Relaxed crystal structures

VB2 (P6/mmm), relaxed in r2SCAN+rVV10:
{"group": "P6/mmm", "cell": {"a": 2.983, "c": 3.006}, "sites": [["V", "1a", 0, 0, 0], ["B", "2d", "1/3", "2/3", 0.5]]}

VCrB8 (P2/m), relaxed in r2SCAN+rVV10:
{"group": "P2/m", "cell": {"a": 4.775, "b": 2.863, "c": 5.496, "beta": 89.95}, "sites": [["V", "1a", 0, 0, 0], ["Cr", "1h", 0.5, 0.5, 0.5], ["B", "2m", 0.1699, 0, 0.6364], ["B", "2m", 0.2235, 0, 0.3239], ["B", "2n", 0.3338, 0.5, 0.1379], ["B", "2n", 0.281, 0.5, 0.8208]]}

Hf2VB6 (P6/mmm), relaxed in r2SCAN+rVV10:
{"group": "P6/mmm", "cell": {"a": 3.087, "c": 9.952}, "sites": [["V", "1a", 0, 0, 0], ["Hf", "2e", 0, 0, 0.3235], ["B", "4h", "1/3", "2/3", 0.1497], ["B", "2d", "1/3", "2/3", 0.5]]}

VW7 (Im-3m), relaxed in r2SCAN+rVV10:
{"group": "Im-3m", "cell": {"a": 6.281}, "sites": [["V", "2a", 0, 0, 0], ["W", "6b", 0, 0.5, 0.5], ["W", "8c", 0.25, 0.25, 0.25]]}

VW2B6 (R-3m), relaxed in r2SCAN+rVV10:
{"group": "R-3m", "cell": {"a": 3, "c": 29.916}, "sites": [["V", "3a", 0, 0, 0], ["W", "6c", 0, 0, 0.1032], ["B", "6c", 0, 0, 0.1774], ["B", "6c", 0, 0, 0.2826], ["B", "6c", 0, 0, 0.3832]]}

VW2B6 (R-3m), relaxed in r2SCAN:
{"group": "R-3m", "cell": {"a": 3.004, "c": 29.959}, "sites": [["V", "3a", 0, 0, 0], ["W", "6c", 0, 0, 0.1032], ["B", "6c", 0, 0, 0.1773], ["B", "6c", 0, 0, 0.2825], ["B", "6c", 0, 0, 0.3832]]}

VWReB6 (R-3m), relaxed in r2SCAN+rVV10:
{"group": "R-3m", "cell": {"a": 2.963, "c": 61.35}, "sites": [["V", "6c", 0, 0, 0.0244], ["W", "6c", 0, 0, 0.0753], ["Re", "6c", 0, 0, 0.1969], ["B", "6c", 0, 0, 0.1119], ["B", "6c", 0, 0, 0.1607], ["B", "6c", 0, 0, 0.2326], ["B", "6c", 0, 0, 0.284], ["B", "6c", 0, 0, 0.3333], ["B", "6c", 0, 0, 0.3824]]}

VW2B6 (R-3m), relaxed in r2SCAN+rVV10:
{"group": "R-3m", "cell": {"a": 2.966, "c": 62.232}, "sites": [["V", "6c", 0, 0, 0.0241], ["W", "6c", 0, 0, 0.0744], ["W", "6c", 0, 0, 0.1975], ["B", "6c", 0, 0, 0.1101], ["B", "6c", 0, 0, 0.1616], ["B", "6c", 0, 0, 0.2332], ["B", "6c", 0, 0, 0.2845], ["B", "6c", 0, 0, 0.3334], ["B", "6c", 0, 0, 0.3817]]}

Ti2VO6 (P42/mnm), relaxed in r2SCAN+rVV10:
{"group": "P4_2/mnm", "cell": {"a": 4.542, "c": 8.839}, "sites": [["V", "2a", 0, 0, 0], ["Ti", "4e", 0, 0, 0.3303], ["O", "4f", 0.2962, 0.2962, 0], ["O", "8j", 0.3034, 0.3034, 0.3335]]}

Ti4V2O13 (C2/c), relaxed in r2SCAN+rVV10:
{"group": "C2/c", "cell": {"a": 31.169, "b": 4.642, "c": 5.4, "beta": 91.62}, "sites": [["V", "8f", 0.0517, 0.2446, 0.171], ["Ti", "8f", 0.1313, 0.2583, 0.5316], ["Ti", "8f", 0.21, 0.243, 0.8446], ["O", "4e", 0, 0.1137, 0.25], ["O", "8f", 0.0395, 0.5588, 0.4305], ["O", "8f", 0.0756, 0.942, 0.0348], ["O", "8f", 0.1084, 0.5749, 0.7304], ["O", "8f", 0.1544, 0.9355, 0.3311], ["O", "8f", 0.1869, 0.5635, 0.049], ["O", "8f", 0.2339, 0.9382, 0.6405]]}

Ti2V2O9 (C2/c), relaxed in r2SCAN:
{"group": "C2/c", "cell": {"a": 22.506, "b": 4.671, "c": 5.41, "beta": 108.8}, "sites": [["V", "8f", 0.0761, 0.2439, 0.2663], ["Ti", "8f", 0.1927, 0.2617, 0.7735], ["O", "4e", 0, 0.1168, 0.25], ["O", "8f", 0.0586, 0.5579, 0.5063], ["O", "8f", 0.1109, 0.9434, 0.1737], ["O", "8f", 0.1594, 0.5758, 0.9295], ["O", "8f", 0.2262, 0.932, 0.6132]]}

Ti4V3SbO18 (P1), relaxed in r2SCAN:
{"group": "P1", "cell": {"a": 11.672, "b": 4.677, "c": 5.395, "alpha": 89.77, "beta": 107.89, "gamma": 78.79}, "sites": [["Sb", "1a", 0.1577, 0.1654, 0.3225], ["V", "1a", 0.8461, 0.3272, 0.232], ["V", "1a", 0.8376, 0.8432, 0.7313], ["V", "1a", 0.1356, 0.6684, 0.8046], ["Ti", "1a", 0.3882, 0.0599, 0.8026], ["Ti", "1a", 0.6059, 0.456, 0.723], ["Ti", "1a", 0.6212, 0.9304, 0.2271], ["Ti", "1a", 0.3854, 0.5437, 0.2704], ["O", "1a", 0.99, 0.1104, 0.2435], ["O", "1a", 0.9957, 0.8978, 0.7505], ["O", "1a", 0.1133, 0.5192, 0.5095], ["O", "1a", 0.879, 0.6218, 0.9911], ["O", "1a", 0.8804, 0.5075, 0.4899], ["O", "1a", 0.1112, 0.3958, 0.9885], ["O", "1a", 0.2236, 0.8217, 0.1611], ["O", "1a", 0.7751, 0.0601, 0.33], ["O", "1a", 0.7763, 0.1703, 0.8296], ["O", "1a", 0.2236, 0.9509, 0.6751], ["O", "1a", 0.3273, 0.4047, 0.9427], ["O", "1a", 0.6822, 0.7386, 0.5757], ["O", "1a", 0.6813, 0.5876, 0.0729], ["O", "1a", 0.3242, 0.2637, 0.4397], ["O", "1a", 0.4546, 0.7049, 0.6205], ["O", "1a", 0.5498, 0.1577, 0.8922], ["O", "1a", 0.5484, 0.2963, 0.392], ["O", "1a", 0.4567, 0.8387, 0.1228]]}

V3SbO10 (P1), relaxed in r2SCAN:
{"group": "P1", "cell": {"a": 6.516, "b": 4.695, "c": 5.33, "alpha": 89.65, "beta": 102.47, "gamma": 69.41}, "sites": [["Sb", "1a", 0.29, 0.105, 0.29], ["V", "1a", 0.716, 0.3957, 0.2557], ["V", "1a", 0.7001, 0.921, 0.7643], ["V", "1a", 0.2464, 0.6205, 0.7798], ["O", "1a", 0.9818, 0.1235, 0.2483], ["O", "1a", -0.0087, 0.9027, 0.753], ["O", "1a", 0.2096, 0.4837, 0.4829], ["O", "1a", 0.772, 0.6782, 0.0177], ["O", "1a", 0.7728, 0.5586, 0.5123], ["O", "1a", 0.2024, 0.3461, 0.9586], ["O", "1a", 0.4036, 0.7214, 0.1227], ["O", "1a", 0.5942, 0.1396, 0.3745], ["O", "1a", 0.5969, 0.2667, 0.8741], ["O", "1a", 0.4073, 0.8786, 0.639]]}

V3SbO10 (P1), relaxed in r2SCAN+rVV10:
{"group": "P1", "cell": {"a": 6.494, "b": 4.673, "c": 5.305, "alpha": 89.62, "beta": 102.68, "gamma": 69.41}, "sites": [["Sb", "1a", 0.29, 0.105, 0.29], ["V", "1a", 0.7171, 0.3959, 0.258], ["V", "1a", 0.7029, 0.9218, 0.7663], ["V", "1a", 0.2483, 0.6206, 0.7791], ["O", "1a", 0.9823, 0.1199, 0.2493], ["O", "1a", 0.9927, 0.9065, 0.7543], ["O", "1a", 0.2084, 0.487, 0.4794], ["O", "1a", 0.7754, 0.6792, 0.0226], ["O", "1a", 0.7754, 0.5573, 0.5176], ["O", "1a", 0.2016, 0.3448, 0.956], ["O", "1a", 0.4052, 0.7194, 0.1245], ["O", "1a", 0.5955, 0.1379, 0.3763], ["O", "1a", 0.5962, 0.2706, 0.8744], ["O", "1a", 0.4083, 0.8787, 0.6416]]}

VSbO5 (P21/c), relaxed in r2SCAN:
{"group": "P2_1/n", "cell": {"a": 12.553, "b": 4.716, "c": 5.266, "beta": 102.43}, "sites": [["Sb", "4e", 0.1476, 0.2392, 0.2943], ["V", "4e", 0.1275, 0.7354, 0.7696], ["O", "4e", 0.9961, 0.098, 0.2433], ["O", "4e", 0.104, 0.5735, 0.4756], ["O", "4e", 0.1085, 0.4446, 0.9641], ["O", "4e", 0.2029, 0.9171, 0.1196], ["O", "4e", 0.1982, 0.0593, 0.6349]]}

V3SbO10 (Pc), relaxed in r2SCAN+rVV10:
{"group": "Pc", "cell": {"a": 6.908, "b": 8.444, "c": 7.242, "beta": 114.21}, "sites": [["Sb", "2a", 0, 0.4985, 0], ["V", "2a", 0.4922, 0.0165, 0.0388], ["V", "2a", -0.0037, 0.1583, 0.2494], ["V", "2a", 0.4965, 0.6751, 0.2506], ["O", "2a", -0.0016, 0.5799, 0.2488], ["O", "2a", 0.4898, 0.0743, 0.2465], ["O", "2a", 0.2031, 0.0446, 0.4057], ["O", "2a", 0.7764, 0.0546, 0.0888], ["O", "2a", 0.6995, 0.5598, 0.4113], ["O", "2a", 0.3009, 0.5556, 0.0874], ["O", "2a", 0.0843, 0.2805, 0.1131], ["O", "2a", 0.9165, 0.2829, 0.3886], ["O", "2a", 0.5701, 0.804, 0.1116], ["O", "2a", 0.4122, 0.7921, 0.392]]}

V3SbO10 (Pc), relaxed in r2SCAN+rVV10:
{"group": "Pc", "cell": {"a": 7.655, "b": 7.359, "c": 7.39, "beta": 119.95}, "sites": [["Sb", "2a", 0, 0.4985, 0], ["V", "2a", 0.4952, 0.0178, 0.0413], ["V", "2a", 0.9984, 0.0979, 0.2508], ["V", "2a", 0.4995, 0.6175, 0.2524], ["O", "2a", 0.0004, 0.5786, 0.2498], ["O", "2a", 0.4986, 0.0731, 0.2507], ["O", "2a", 0.2181, 0.9737, 0.3532], ["O", "2a", 0.7772, 0.9813, 0.1503], ["O", "2a", 0.7048, 0.479, 0.3398], ["O", "2a", 0.2954, 0.4768, 0.1593], ["O", "2a", 0.9796, 0.237, 0.0569], ["O", "2a", 0.0196, 0.239, 0.4428], ["O", "2a", 0.477, 0.7634, 0.0645], ["O", "2a", 0.5202, 0.7516, 0.4491]]}

VSbO5 (C2/c), relaxed in r2SCAN+rVV10:
{"group": "C2/c", "cell": {"a": 7.73, "b": 7.553, "c": 7.313, "beta": 119.1}, "sites": [["Sb", "4b", 0, 0.5, 0], ["V", "4e", 0, 0.1071, 0.25], ["O", "4e", 0, 0.5788, 0.25], ["O", "8f", 0.2074, 0.9783, 0.3431], ["O", "8f", 0.9804, 0.2445, 0.0569]]}
